Relaxed structures from a DFT study of these cases:
- the reaction Ru(tmm)(CO)3 → C7H5O3Ru* + H* (by C-H scission; Ru(tmm)(CO)3 = tricarbonyl(trimethylenemethane)ruthenium) on bare Ru(0001)
- the reaction Ru(tmm)(CO)3 → Ru(tmm)(CO)2* + CO* (Ru(tmm)(CO)3 = tricarbonyl(trimethylenemethane)ruthenium) on bare Ru(0001)
- tricarbonyl(trimethylenemethane)ruthenium adsorbed on bare Ru(0001)

They can include metastable forms and reference structures, such as a clean host or a free molecule. Learned potentials proposed many of the starting structures, and made any amorphous part.

A slab (C7H6O3Ru65), relaxed in r2SCAN+rVV10 with the first 32 atoms held:
81
Lattice="10.788 0 0 -5.394 9.3427 0 0 0 27.5" pbc="T T F"
Ru 0 1.557 6
Ru 2.697 1.557 6
Ru 5.394 1.557 6
Ru 8.091 1.557 6
Ru -1.348 3.893 6
Ru 1.348 3.893 6
Ru 4.045 3.893 6
Ru 6.743 3.893 6
Ru -2.697 6.228 6
Ru 0 6.228 6
Ru 2.697 6.228 6
Ru 5.394 6.228 6
Ru -4.045 8.564 6
Ru -1.348 8.564 6
Ru 1.348 8.564 6
Ru 4.045 8.564 6
Ru 1.348 0.779 8.126
Ru 4.045 0.779 8.126
Ru 6.743 0.779 8.126
Ru 9.44 0.779 8.126
Ru 0 3.114 8.126
Ru 2.697 3.114 8.126
Ru 5.394 3.114 8.126
Ru 8.091 3.114 8.126
Ru -1.348 5.45 8.126
Ru 1.348 5.45 8.126
Ru 4.045 5.45 8.126
Ru 6.743 5.45 8.126
Ru -2.697 7.786 8.126
Ru 0 7.786 8.126
Ru 2.697 7.786 8.126
Ru 5.394 7.786 8.126
Ru 5.403 1.552 10.238
Ru 1.35 3.898 10.213
Ru 4.03 3.896 10.248
Ru -2.716 6.232 10.249
Ru 0.013 6.221 10.246
Ru -0.004 1.562 10.256
Ru 2.687 1.57 10.271
Ru 8.087 1.556 10.257
Ru -1.366 3.894 10.253
Ru 6.746 3.894 10.253
Ru 2.691 6.221 10.255
Ru 5.394 6.229 10.257
Ru -1.345 8.548 10.254
Ru -4.045 8.569 10.255
Ru 1.341 8.559 10.258
Ru 4.036 8.566 10.267
Ru 1.355 0.741 12.302
Ru 9.421 0.746 12.335
Ru 4.052 0.758 12.315
Ru 6.763 0.762 12.29
Ru 5.396 3.13 12.308
Ru 8.057 3.114 12.288
Ru -1.4 5.484 12.318
Ru 4.058 5.494 12.302
Ru 6.737 5.455 12.293
Ru -2.734 7.797 12.281
Ru 0.022 7.794 12.296
Ru 2.683 7.783 12.299
Ru 5.395 7.762 12.294
Ru -0.055 3.094 12.36
Ru 2.784 3.061 12.404
Ru 1.399 5.407 12.43
C 4.053 2.364 14.041
C 0.226 5.36 13.995
C -0.177 2.201 14.124
H 4.224 1.242 14.208
H 5.085 2.824 14.226
O -0.762 5.948 14.429
O 9.994 1.275 14.591
Ru 1.221 3.609 14.638
C 3.195 2.797 15.173
H 3.772 4.887 15.157
H 2.116 0.926 15.298
C 3.151 4.14 15.644
C 2.212 1.925 15.714
C 0.314 4.006 16.246
H 2.952 4.315 16.694
H 1.953 2.015 16.761
O -0.243 4.255 17.215

A slab (C7H6O3Ru65), relaxed in r2SCAN+rVV10 with the first 32 atoms held:
81
Lattice="10.788 0 0 -5.394 9.3427 0 0 0 27.5" pbc="T T F"
Ru 0 1.557 6
Ru 2.697 1.557 6
Ru 5.394 1.557 6
Ru 8.091 1.557 6
Ru -1.348 3.893 6
Ru 1.348 3.893 6
Ru 4.045 3.893 6
Ru 6.743 3.893 6
Ru -2.697 6.228 6
Ru 0 6.228 6
Ru 2.697 6.228 6
Ru 5.394 6.228 6
Ru -4.045 8.564 6
Ru -1.348 8.564 6
Ru 1.348 8.564 6
Ru 4.045 8.564 6
Ru 1.348 0.779 8.126
Ru 4.045 0.779 8.126
Ru 6.743 0.779 8.126
Ru 9.44 0.779 8.126
Ru 0 3.114 8.126
Ru 2.697 3.114 8.126
Ru 5.394 3.114 8.126
Ru 8.091 3.114 8.126
Ru -1.348 5.45 8.126
Ru 1.348 5.45 8.126
Ru 4.045 5.45 8.126
Ru 6.743 5.45 8.126
Ru -2.697 7.786 8.126
Ru 0 7.786 8.126
Ru 2.697 7.786 8.126
Ru 5.394 7.786 8.126
Ru 0.006 1.565 10.241
Ru 8.062 1.564 10.222
Ru 0.002 6.233 10.245
Ru 5.383 6.221 10.233
Ru -4.048 8.575 10.243
Ru 4.049 8.55 10.201
Ru 2.684 1.554 10.265
Ru 5.391 1.563 10.26
Ru -1.358 3.899 10.251
Ru 1.349 3.895 10.268
Ru 4.044 3.888 10.265
Ru 6.748 3.896 10.271
Ru -2.697 6.229 10.253
Ru 2.697 6.241 10.254
Ru -1.351 8.563 10.268
Ru 1.363 8.563 10.255
Ru 4.077 0.803 12.296
Ru 6.694 0.782 12.295
Ru 9.411 0.83 12.277
Ru 2.702 3.107 12.306
Ru 5.384 3.125 12.302
Ru 8.079 3.139 12.328
Ru 0.03 3.158 12.289
Ru 1.334 5.428 12.311
Ru 4.061 5.431 12.301
Ru 6.727 5.442 12.288
Ru -1.344 5.459 12.289
Ru -2.666 7.772 12.326
Ru -0.008 7.8 12.298
Ru 5.375 7.756 12.326
Ru 1.326 0.822 12.414
Ru 2.711 7.785 12.525
C -4.191 8.591 13.84
C 9.316 1.54 14.162
C 2.109 7.162 14.177
O -3.18 8.115 14.406
Ru 4.71 9.092 14.546
O 8.855 2.558 14.614
O 1.767 6.771 15.22
H 4.279 6.788 16.115
H 6.088 7.168 16.081
C 5.068 7.53 16.101
H 1.436 0.197 16.324
C 0.39 0.479 16.337
H 2.654 8.553 16.405
C 3.459 9.276 16.39
H 8.594 0.961 16.615
H 0.169 1.517 16.556
C 4.794 8.832 16.614

A slab (C7H6O3Ru65), relaxed in r2SCAN+rVV10 with the first 32 atoms held:
81
Lattice="10.788 0 0 -5.394 9.3427 0 0 0 27.5" pbc="T T F"
Ru 0 1.557 6
Ru 2.697 1.557 6
Ru 5.394 1.557 6
Ru 8.091 1.557 6
Ru -1.348 3.893 6
Ru 1.348 3.893 6
Ru 4.045 3.893 6
Ru 6.743 3.893 6
Ru -2.697 6.228 6
Ru 0 6.228 6
Ru 2.697 6.228 6
Ru 5.394 6.228 6
Ru -4.045 8.564 6
Ru -1.348 8.564 6
Ru 1.348 8.564 6
Ru 4.045 8.564 6
Ru 1.348 0.779 8.126
Ru 4.045 0.779 8.126
Ru 6.743 0.779 8.126
Ru 9.44 0.779 8.126
Ru 0 3.114 8.126
Ru 2.697 3.114 8.126
Ru 5.394 3.114 8.126
Ru 8.091 3.114 8.126
Ru -1.348 5.45 8.126
Ru 1.348 5.45 8.126
Ru 4.045 5.45 8.126
Ru 6.743 5.45 8.126
Ru -2.697 7.786 8.126
Ru 0 7.786 8.126
Ru 2.697 7.786 8.126
Ru 5.394 7.786 8.126
Ru -1.345 3.895 10.248
Ru 6.733 3.895 10.248
Ru -2.699 6.23 10.222
Ru 0.001 6.224 10.248
Ru 5.39 6.224 10.248
Ru -4.044 8.572 10.248
Ru -1.356 8.57 10.248
Ru 8.09 1.533 10.261
Ru -0.007 1.555 10.251
Ru 2.695 1.557 10.252
Ru 5.397 1.556 10.25
Ru 1.345 3.895 10.252
Ru 4.045 3.894 10.252
Ru 2.695 6.235 10.25
Ru 1.368 8.579 10.261
Ru 4.02 8.578 10.26
Ru 1.372 0.805 12.289
Ru 4.013 0.805 12.288
Ru 0.032 3.13 12.288
Ru 2.694 3.116 12.294
Ru 5.356 3.127 12.289
Ru 8.086 3.181 12.303
Ru 1.353 5.417 12.289
Ru 4.036 5.413 12.288
Ru -1.349 5.452 12.271
Ru 6.737 5.451 12.273
Ru -2.703 7.79 12.274
Ru -0.061 7.756 12.303
Ru 5.446 7.756 12.304
Ru 6.697 0.803 12.471
Ru 9.479 0.811 12.474
Ru 2.693 7.735 12.475
C 8.145 1.835 13.956
C 4.255 8.384 13.952
C 1.088 8.463 13.955
O 8.144 2.98 14.437
O 5.247 7.811 14.436
O 0.096 7.889 14.436
Ru 8.088 0.002 14.702
H 10.238 0.101 16.528
H 5.944 0.254 16.523
C 6.91 0.742 16.459
C 9.31 0.656 16.46
H 9.373 1.735 16.523
H 6.924 1.823 16.521
H 1.698 7.435 16.525
H 3.546 7.371 16.528
C 2.642 7.963 16.462
C 8.085 0.006 16.793

A slab (C7H6O3Ru65), relaxed in r2SCAN+rVV10 with the first 32 atoms held:
81
Lattice="10.788 0 0 -5.394 9.3427 0 0 0 27.5" pbc="T T F"
Ru 0 1.557 6
Ru 2.697 1.557 6
Ru 5.394 1.557 6
Ru 8.091 1.557 6
Ru -1.348 3.893 6
Ru 1.348 3.893 6
Ru 4.045 3.893 6
Ru 6.743 3.893 6
Ru -2.697 6.228 6
Ru 0 6.228 6
Ru 2.697 6.228 6
Ru 5.394 6.228 6
Ru -4.045 8.564 6
Ru -1.348 8.564 6
Ru 1.348 8.564 6
Ru 4.045 8.564 6
Ru 1.348 0.779 8.126
Ru 4.045 0.779 8.126
Ru 6.743 0.779 8.126
Ru 9.44 0.779 8.126
Ru 0 3.114 8.126
Ru 2.697 3.114 8.126
Ru 5.394 3.114 8.126
Ru 8.091 3.114 8.126
Ru -1.348 5.45 8.126
Ru 1.348 5.45 8.126
Ru 4.045 5.45 8.126
Ru 6.743 5.45 8.126
Ru -2.697 7.786 8.126
Ru 0 7.786 8.126
Ru 2.697 7.786 8.126
Ru 5.394 7.786 8.126
Ru -0.007 1.56 10.217
Ru 2.7 1.57 10.235
Ru 8.072 1.568 10.24
Ru 1.344 3.892 10.237
Ru -4.045 8.559 10.243
Ru 4.042 8.561 10.235
Ru 5.389 1.552 10.265
Ru -1.335 3.886 10.259
Ru 4.047 3.891 10.265
Ru 6.727 3.898 10.253
Ru -2.696 6.222 10.258
Ru -0.002 6.225 10.255
Ru 2.693 6.234 10.265
Ru 5.392 6.242 10.264
Ru -1.351 8.567 10.253
Ru 1.345 8.561 10.259
Ru 4.074 0.79 12.314
Ru 6.71 0.772 12.289
Ru 9.412 0.79 12.316
Ru 5.39 3.114 12.297
Ru 8.051 3.14 12.327
Ru 2.704 3.153 12.293
Ru 1.329 5.438 12.298
Ru 4.04 5.41 12.296
Ru -1.335 5.478 12.3
Ru 6.718 5.479 12.295
Ru -2.686 7.737 12.294
Ru -0.009 7.785 12.296
Ru 2.666 7.753 12.333
Ru 1.41 0.758 12.352
Ru 0.017 3.081 12.429
Ru 5.446 7.778 12.392
C 4.22 8.676 13.817
C -1.17 2.663 13.994
C 2.001 0.965 14.216
O 3.321 8.012 14.39
O 8.645 3.244 14.477
Ru -0.06 1.007 14.598
O 3.013 0.991 14.846
H 8.668 0.032 16.265
C 9.244 0.948 16.283
H 5.34 8.113 16.322
C -4.896 9.045 16.326
H 8.694 1.875 16.368
C 0.547 2.109 16.438
H 0.03 3.056 16.534
H -3.823 8.98 16.453
H 1.621 2.122 16.575
C -0.181 0.905 16.682

A slab (C7H6O3Ru65), relaxed in r2SCAN+rVV10 with the first 32 atoms held:
81
Lattice="10.788 0 0 -5.394 9.3427 0 0 0 27.5" pbc="T T F"
Ru 0 1.557 6
Ru 2.697 1.557 6
Ru 5.394 1.557 6
Ru 8.091 1.557 6
Ru -1.348 3.893 6
Ru 1.348 3.893 6
Ru 4.045 3.893 6
Ru 6.743 3.893 6
Ru -2.697 6.228 6
Ru 0 6.228 6
Ru 2.697 6.228 6
Ru 5.394 6.228 6
Ru -4.045 8.564 6
Ru -1.348 8.564 6
Ru 1.348 8.564 6
Ru 4.045 8.564 6
Ru 1.348 0.779 8.126
Ru 4.045 0.779 8.126
Ru 6.743 0.779 8.126
Ru 9.44 0.779 8.126
Ru 0 3.114 8.126
Ru 2.697 3.114 8.126
Ru 5.394 3.114 8.126
Ru 8.091 3.114 8.126
Ru -1.348 5.45 8.126
Ru 1.348 5.45 8.126
Ru 4.045 5.45 8.126
Ru 6.743 5.45 8.126
Ru -2.697 7.786 8.126
Ru 0 7.786 8.126
Ru 2.697 7.786 8.126
Ru 5.394 7.786 8.126
Ru 4.051 3.884 10.235
Ru 6.738 3.897 10.238
Ru 2.688 6.231 10.243
Ru 5.396 6.233 10.216
Ru -4.032 8.577 10.24
Ru 4.04 8.569 10.236
Ru -0.007 1.561 10.258
Ru 2.691 1.563 10.264
Ru 5.387 1.558 10.266
Ru 8.093 1.559 10.266
Ru -1.356 3.898 10.255
Ru 1.347 3.894 10.254
Ru -2.715 6.22 10.26
Ru -0.01 6.23 10.258
Ru -1.341 8.576 10.252
Ru 1.357 8.558 10.263
Ru 1.351 0.812 12.287
Ru 4.043 0.782 12.296
Ru 6.704 0.804 12.297
Ru 9.422 0.823 12.335
Ru -0.006 3.121 12.296
Ru 2.686 3.083 12.314
Ru 5.417 3.09 12.294
Ru 8.083 3.136 12.299
Ru -1.339 5.426 12.299
Ru 1.293 5.465 12.295
Ru -2.661 7.808 12.326
Ru 0.03 7.792 12.294
Ru 5.41 7.804 12.316
Ru 3.99 5.406 12.353
Ru 6.696 5.453 12.428
Ru 2.657 7.743 12.392
C 4.048 8.352 13.817
C -3.856 6.694 13.992
C 3.879 4.79 14.216
O 9.306 0.119 14.39
O -2.863 7.242 14.474
Ru 4.949 6.556 14.598
O 3.403 3.9 14.852
C 3.544 6.721 16.329
H 3.011 7.664 16.328
C 5.641 7.872 16.282
H 5.134 8.828 16.264
C 5.607 5.481 16.437
H -4.069 7.888 16.364
H 6.686 5.457 16.528
H 2.954 5.822 16.459
H 5.084 4.543 16.574
C 4.926 6.711 16.682

A slab (C7H6O3Ru65), relaxed in r2SCAN+rVV10 with the first 32 atoms held:
81
Lattice="10.788 0 0 -5.394 9.3427 0 0 0 27.5" pbc="T T F"
Ru 0 1.557 6
Ru 2.697 1.557 6
Ru 5.394 1.557 6
Ru 8.091 1.557 6
Ru -1.348 3.893 6
Ru 1.348 3.893 6
Ru 4.045 3.893 6
Ru 6.743 3.893 6
Ru -2.697 6.228 6
Ru 0 6.228 6
Ru 2.697 6.228 6
Ru 5.394 6.228 6
Ru -4.045 8.564 6
Ru -1.348 8.564 6
Ru 1.348 8.564 6
Ru 4.045 8.564 6
Ru 1.348 0.779 8.126
Ru 4.045 0.779 8.126
Ru 6.743 0.779 8.126
Ru 9.44 0.779 8.126
Ru 0 3.114 8.126
Ru 2.697 3.114 8.126
Ru 5.394 3.114 8.126
Ru 8.091 3.114 8.126
Ru -1.348 5.45 8.126
Ru 1.348 5.45 8.126
Ru 4.045 5.45 8.126
Ru 6.743 5.45 8.126
Ru -2.697 7.786 8.126
Ru 0 7.786 8.126
Ru 2.697 7.786 8.126
Ru 5.394 7.786 8.126
Ru 0.002 1.557 10.245
Ru -1.36 3.91 10.227
Ru 1.348 3.886 10.228
Ru 4.059 3.906 10.227
Ru 0.005 6.215 10.247
Ru 1.342 8.564 10.238
Ru 2.683 1.548 10.255
Ru 5.397 1.559 10.252
Ru 8.09 1.554 10.252
Ru 6.739 3.896 10.253
Ru -2.701 6.235 10.261
Ru 2.678 6.214 10.254
Ru 5.4 6.233 10.262
Ru -4.057 8.586 10.267
Ru -1.352 8.561 10.252
Ru 4.047 8.555 10.258
Ru 4.101 0.74 12.315
Ru 6.738 0.797 12.278
Ru 9.399 0.753 12.321
Ru 2.719 3.099 12.293
Ru 5.419 3.128 12.279
Ru 8.046 3.14 12.282
Ru -1.35 5.468 12.293
Ru 4.029 5.473 12.328
Ru 6.758 5.456 12.302
Ru -2.712 7.758 12.297
Ru 0.001 7.762 12.285
Ru 2.673 7.801 12.28
Ru 5.411 7.783 12.3
Ru -0.051 3.163 12.354
Ru 1.394 5.415 12.404
Ru 1.363 0.777 12.501
C 2.799 1.413 13.948
C -0.346 1.917 13.967
C 2.545 5.676 14.23
H 3.692 5.654 14.235
O 3.796 0.86 14.437
O 9.479 1.28 14.416
Ru 1.399 2.663 14.639
H 2.324 6.682 14.618
H 4.05 3.634 15.329
C 2.149 4.669 15.261
H 0.041 5.158 15.278
C 0.814 4.551 15.737
C 3.055 3.695 15.758
C 1.074 1.688 16.227
H 2.972 3.373 16.788
H 0.648 4.272 16.77
O 0.887 1.035 17.147

A slab (C7H6O3Ru65), relaxed in r2SCAN+rVV10 with the first 32 atoms held:
81
Lattice="10.788 0 0 -5.394 9.3427 0 0 0 27.5" pbc="T T F"
Ru 0 1.557 6
Ru 2.697 1.557 6
Ru 5.394 1.557 6
Ru 8.091 1.557 6
Ru -1.348 3.893 6
Ru 1.348 3.893 6
Ru 4.045 3.893 6
Ru 6.743 3.893 6
Ru -2.697 6.228 6
Ru 0 6.228 6
Ru 2.697 6.228 6
Ru 5.394 6.228 6
Ru -4.045 8.564 6
Ru -1.348 8.564 6
Ru 1.348 8.564 6
Ru 4.045 8.564 6
Ru 1.348 0.779 8.126
Ru 4.045 0.779 8.126
Ru 6.743 0.779 8.126
Ru 9.44 0.779 8.126
Ru 0 3.114 8.126
Ru 2.697 3.114 8.126
Ru 5.394 3.114 8.126
Ru 8.091 3.114 8.126
Ru -1.348 5.45 8.126
Ru 1.348 5.45 8.126
Ru 4.045 5.45 8.126
Ru 6.743 5.45 8.126
Ru -2.697 7.786 8.126
Ru 0 7.786 8.126
Ru 2.697 7.786 8.126
Ru 5.394 7.786 8.126
Ru 8.089 1.546 10.248
Ru 0.001 1.554 10.245
Ru -1.367 3.897 10.236
Ru 1.35 3.911 10.226
Ru 0.017 6.228 10.247
Ru 2.695 6.218 10.233
Ru 1.34 8.568 10.235
Ru 2.689 1.568 10.267
Ru 5.405 1.554 10.256
Ru 4.041 3.898 10.256
Ru 6.748 3.895 10.262
Ru -2.706 6.233 10.26
Ru 5.395 6.235 10.253
Ru -4.043 8.559 10.263
Ru -1.346 8.554 10.272
Ru 4.044 8.571 10.256
Ru 1.357 0.742 12.295
Ru 4.049 0.758 12.322
Ru 6.749 0.771 12.291
Ru 9.453 0.783 12.336
Ru -0.053 3.129 12.302
Ru 5.396 3.133 12.314
Ru 8.073 3.122 12.285
Ru 1.343 5.438 12.333
Ru -1.353 5.458 12.299
Ru 4.056 5.471 12.293
Ru 6.751 5.457 12.305
Ru -2.704 7.777 12.301
Ru 0.002 7.754 12.301
Ru 5.42 7.768 12.297
Ru 2.787 3.054 12.373
Ru 2.682 7.778 12.44
C 3.97 2.463 14.115
C -0.199 2.341 14.184
H 4.079 1.361 14.329
H 5.02 2.886 14.259
C 2.685 7.772 14.311
Ru 1.199 3.706 14.481
O 9.926 1.42 14.593
H 3.786 5.087 14.893
C 3.135 3.045 15.211
C 3.112 4.441 15.455
O 2.695 7.768 15.464
H 2.033 1.232 15.644
C 0.247 4.705 15.744
C 2.141 2.284 15.888
H 2.849 4.807 16.438
O -0.343 5.346 16.493
H 1.866 2.561 16.897

A slab (C7H6O3Ru65), relaxed in r2SCAN+rVV10 with the first 32 atoms held:
81
Lattice="10.788 0 0 -5.394 9.3427 0 0 0 27.5" pbc="T T F"
Ru 0 1.557 6
Ru 2.697 1.557 6
Ru 5.394 1.557 6
Ru 8.091 1.557 6
Ru -1.348 3.893 6
Ru 1.348 3.893 6
Ru 4.045 3.893 6
Ru 6.743 3.893 6
Ru -2.697 6.228 6
Ru 0 6.228 6
Ru 2.697 6.228 6
Ru 5.394 6.228 6
Ru -4.045 8.564 6
Ru -1.348 8.564 6
Ru 1.348 8.564 6
Ru 4.045 8.564 6
Ru 1.348 0.779 8.126
Ru 4.045 0.779 8.126
Ru 6.743 0.779 8.126
Ru 9.44 0.779 8.126
Ru 0 3.114 8.126
Ru 2.697 3.114 8.126
Ru 5.394 3.114 8.126
Ru 8.091 3.114 8.126
Ru -1.348 5.45 8.126
Ru 1.348 5.45 8.126
Ru 4.045 5.45 8.126
Ru 6.743 5.45 8.126
Ru -2.697 7.786 8.126
Ru 0 7.786 8.126
Ru 2.697 7.786 8.126
Ru 5.394 7.786 8.126
Ru -0.011 1.558 10.223
Ru -1.371 3.904 10.223
Ru 4.037 3.898 10.219
Ru -0.006 6.234 10.242
Ru 5.4 6.237 10.237
Ru -4.046 8.56 10.224
Ru 1.344 8.566 10.243
Ru 2.701 1.567 10.256
Ru 5.397 1.565 10.288
Ru 8.093 1.552 10.263
Ru 1.345 3.89 10.253
Ru 6.729 3.891 10.267
Ru -2.695 6.224 10.257
Ru 2.696 6.222 10.252
Ru -1.342 8.566 10.257
Ru 4.049 8.572 10.271
Ru 1.361 0.724 12.324
Ru 4.091 0.741 12.333
Ru 6.783 0.764 12.304
Ru 9.473 0.792 12.338
Ru -0.043 3.121 12.272
Ru 5.396 3.122 12.328
Ru 8.065 3.114 12.293
Ru -1.365 5.445 12.284
Ru 1.344 5.468 12.346
Ru 6.778 5.452 12.297
Ru -2.704 7.743 12.274
Ru 0.004 7.776 12.287
Ru 2.695 7.818 12.312
Ru 5.401 7.772 12.31
Ru 4.063 5.438 12.364
Ru 2.625 3.128 12.458
H 4.094 6.982 13.386
C 3.778 4.131 13.922
C 2.501 1.106 14.017
H 4.587 3.556 14.433
O 3.579 0.71 14.453
Ru 0.843 2.14 14.539
C 1.704 5.435 14.462
C 2.553 4.237 14.684
H 2.254 6.346 14.715
C -0.627 3.294 15.003
H 0.771 5.406 15.024
O -1.443 3.949 15.486
C 2.213 3.306 15.75
C 0.355 0.919 15.876
H 3.028 2.671 16.088
O 0.043 0.123 16.643
H 1.663 3.758 16.571

A slab (C7H6O3Ru65), relaxed in r2SCAN+rVV10 with the first 32 atoms held:
81
Lattice="10.788 0 0 -5.394 9.3427 0 0 0 27.5" pbc="T T F"
Ru 0 1.557 6
Ru 2.697 1.557 6
Ru 5.394 1.557 6
Ru 8.091 1.557 6
Ru -1.348 3.893 6
Ru 1.349 3.893 6
Ru 4.046 3.893 6
Ru 6.743 3.893 6
Ru -2.697 6.229 6
Ru 0 6.229 6
Ru 2.697 6.229 6
Ru 5.394 6.229 6
Ru -4.045 8.564 6
Ru -1.348 8.564 6
Ru 1.349 8.564 6
Ru 4.046 8.564 6
Ru 1.349 0.779 8.126
Ru 4.045 0.779 8.126
Ru 6.743 0.779 8.126
Ru 9.44 0.779 8.126
Ru 0 3.114 8.126
Ru 2.697 3.114 8.126
Ru 5.394 3.114 8.126
Ru 8.091 3.114 8.126
Ru -1.348 5.45 8.126
Ru 1.349 5.45 8.126
Ru 4.046 5.45 8.126
Ru 6.743 5.45 8.126
Ru -2.697 7.786 8.126
Ru 0 7.786 8.126
Ru 2.697 7.786 8.126
Ru 5.394 7.786 8.126
Ru -1.353 3.886 10.24
Ru 1.344 3.894 10.244
Ru 6.736 3.892 10.249
Ru -2.72 6.249 10.232
Ru 0.012 6.234 10.211
Ru 2.697 6.239 10.245
Ru -1.34 8.553 10.233
Ru 1.337 8.553 10.233
Ru -0.004 1.566 10.26
Ru 2.691 1.561 10.259
Ru 5.395 1.562 10.257
Ru 8.092 1.558 10.256
Ru 4.049 3.885 10.252
Ru 5.395 6.222 10.266
Ru -4.056 8.561 10.256
Ru 4.046 8.562 10.261
Ru 1.315 0.755 12.285
Ru 4.036 0.78 12.319
Ru 6.76 0.789 12.33
Ru 9.472 0.798 12.295
Ru 2.726 3.09 12.322
Ru 5.396 3.117 12.287
Ru 8.075 3.067 12.288
Ru -1.434 5.44 12.277
Ru 6.716 5.447 12.325
Ru 1.376 5.465 12.32
Ru 4.051 5.457 12.287
Ru -2.73 7.802 12.3
Ru 2.711 7.769 12.322
Ru 5.381 7.791 12.294
Ru -0.045 3.098 12.403
Ru 0.006 7.739 12.538
C 1.276 3.992 13.808
C -1.22 8.737 14.143
C 1.242 8.732 14.136
C -2.025 5.28 14.183
H 4.145 0.535 14.257
H 6.656 0.534 14.253
O 2.182 3.389 14.425
Ru -0.093 5.398 14.573
H -2.139 8.325 14.588
H 2.161 8.328 14.588
O 7.68 5.201 14.706
C 0.01 8.167 14.693
C 0.004 7.167 15.745
C -0.244 4.374 16.136
H 0.938 7.119 16.305
H -0.853 7.233 16.412
O -0.374 3.706 17.061
